Relaxed crystal structures

Hf(SeO3)2 (P-3), relaxed in r2SCAN+rVV10:
{"group": "P-3", "cell": {"a": 5.243, "c": 5.643}, "sites": [["Hf", "1a", 0, 0, 0], ["Se", "2d", "1/3", "2/3", 0.3421], ["O", "6g", 0.2781, 0.3517, 0.2117]]}

Ge(SeO3)2 (P-3), relaxed in r2SCAN+rVV10:
{"group": "P-3", "cell": {"a": 4.81, "c": 5.923}, "sites": [["Ge", "1a", 0, 0, 0], ["Se", "2d", "1/3", "2/3", 0.3032], ["O", "6g", 0.3021, 0.3276, 0.1879]]}

Si(SeO3)2 (Pa-3), relaxed in r2SCAN+rVV10:
{"group": "Pa-3", "cell": {"a": 7.547}, "sites": [["Si", "4a", 0, 0, 0], ["Se", "8c", 0.3265, 0.3265, 0.3265], ["O", "24d", 0.0261, 0.7326, 0.4712]]}

ZnSe2O5 (Pbcn), relaxed in r2SCAN+rVV10:
{"group": "Pbcn", "cell": {"a": 6.766, "b": 10.39, "c": 6.001}, "sites": [["Zn", "4c", 0, 0.0586, 0.25], ["Se", "8d", 0.1306, 0.3449, 0.0264], ["O", "4c", 0, 0.4308, 0.25], ["O", "8d", 0.1955, 0.2086, 0.1537], ["O", "8d", 0.3416, 0.433, 0.0437]]}

Si2O3Se (Ima2), relaxed in r2SCAN+rVV10:
{"group": "Ima2", "cell": {"a": 12.076, "b": 7.406, "c": 4.926}, "sites": [["Si", "8c", 0.1053, 0.127, 0.0645], ["Se", "4b", 0.25, 0.9471, 0.16], ["O", "4a", 0, 0, 0.1288], ["O", "8c", 0.1007, 0.307, 0.2515]]}

Hf(SeO3)2 (R-3), relaxed in r2SCAN+rVV10:
{"group": "R-3", "cell": {"a": 5.176, "c": 18.556}, "sites": [["Hf", "3a", 0, 0, 0], ["Se", "6c", 0, 0, 0.2284], ["O", "18f", 0.7145, 0.6492, 0.0653]]}

SeO2 (R-3), relaxed in r2SCAN+rVV10:
{"group": "R-3", "cell": {"a": 18.761, "c": 5.176}, "sites": [["Se", "18f", 0.1362, 0.9749, 0.2792], ["Se", "18f", 0.235, 0.9792, 0.7773], ["O", "18f", 0.037, 0.9125, 0.2882], ["O", "18f", 0.2782, 0.9224, 0.8117], ["O", "18f", 0.153, 0.9248, 0.002], ["O", "18f", 0.1692, 0.9221, 0.4969]]}

Zr(SeO3)2 (R-3), relaxed in r2SCAN+rVV10:
{"group": "R-3", "cell": {"a": 5.223, "c": 18.543}, "sites": [["Zr", "3a", 0, 0, 0], ["Se", "6c", 0, 0, 0.2278], ["O", "18f", 0.7177, 0.6476, 0.0658]]}
